Relaxed structures: In0.9375Ga0.0625As/In0.875Ga0.125P on InP(001)

Each layer is strained to the substrate's lattice, and an alloy is one quasirandom cell.

A superlattice of the two layers (As24Ga4In44P24), relaxed in r2SCAN:
96
Lattice="8.3226 0 0 0 8.3226 0 0 0 36.045" pbc="T T T"
In 0.013 0.012 0.733
In 4.15 0.012 0.793
In 0.013 4.152 0.783
In 4.149 4.152 0.804
As 6.259 0.011 2.323
As 6.249 4.154 2.344
As 2.064 0.019 2.358
As 2.075 4.144 2.38
In 6.248 2.077 3.915
In 2.076 6.249 3.912
In 6.247 6.249 3.891
In 2.076 2.076 3.973
As 4.189 2.079 5.519
As 8.295 2.08 5.528
As 4.17 6.245 5.467
As 8.315 6.243 5.475
In 4.19 4.185 7.07
In 8.294 4.185 7.073
In 4.191 8.299 7.07
In 8.294 8.299 7.072
As 2.081 0 8.593
As 2.08 4.162 8.599
As 6.244 4.261 8.701
As 6.243 8.223 8.696
In 2.076 2.076 10.16
In 6.247 2.077 10.162
In 2.076 6.246 10.159
Ga 6.245 6.246 10.162
As 4.26 6.247 11.614
As 8.223 6.256 11.634
As 0 2.065 11.735
As 4.161 2.076 11.714
In 4.184 4.19 13.227
In 8.299 4.188 13.237
In 4.184 8.295 13.244
In 8.298 8.294 13.293
As 2.086 4.189 14.772
As 6.237 4.169 14.824
As 2.105 8.296 14.823
As 6.215 8.315 14.875
In 2.111 2.105 16.349
In 6.211 2.104 16.408
In 2.11 6.218 16.405
In 6.211 6.218 16.429
As 0.016 2.079 17.898
As 0.008 6.242 17.934
As 4.143 2.19 18.008
As 4.151 6.136 18.041
In 0.01 0.012 19.478
In 4.15 0.012 19.474
In 0.009 4.148 19.474
Ga 4.151 4.152 19.5
P 6.145 4.15 20.838
P 2.08 0.017 20.949
P 6.241 0.009 20.917
P 2.176 4.144 20.868
In 6.223 6.224 22.335
In 2.098 2.099 22.414
In 6.224 2.097 22.362
In 2.097 6.223 22.354
P 8.297 2.088 23.849
P 4.167 6.242 23.821
P 8.315 6.231 23.793
P 4.186 2.079 23.878
In 4.187 4.186 25.305
In 8.295 4.184 25.297
In 4.185 8.297 25.311
In 8.295 8.296 25.306
P 2.078 4.163 26.712
P 2.088 8.321 26.742
P 6.242 4.265 26.808
P 6.228 8.215 26.838
In 2.103 2.098 28.183
In 6.225 2.096 28.182
In 2.098 6.224 28.182
Ga 6.226 6.22 28.186
P 8.22 6.241 29.506
P 0.001 2.078 29.599
P 4.263 6.145 29.587
P 4.167 2.18 29.68
Ga 4.191 4.184 30.994
In 8.303 4.185 31.004
In 4.187 8.3 31.004
In 8.299 8.295 31.009
P 2.191 4.191 32.333
P 6.139 4.169 32.388
P 2.084 8.301 32.432
P 6.24 8.318 32.49
In 2.108 2.109 33.832
In 6.219 2.109 33.894
In 2.108 6.219 33.885
In 6.218 6.216 33.911
P 0.019 2.108 35.309
P 0.011 6.218 35.339
P 4.145 2.087 35.363
P 4.153 6.238 35.395
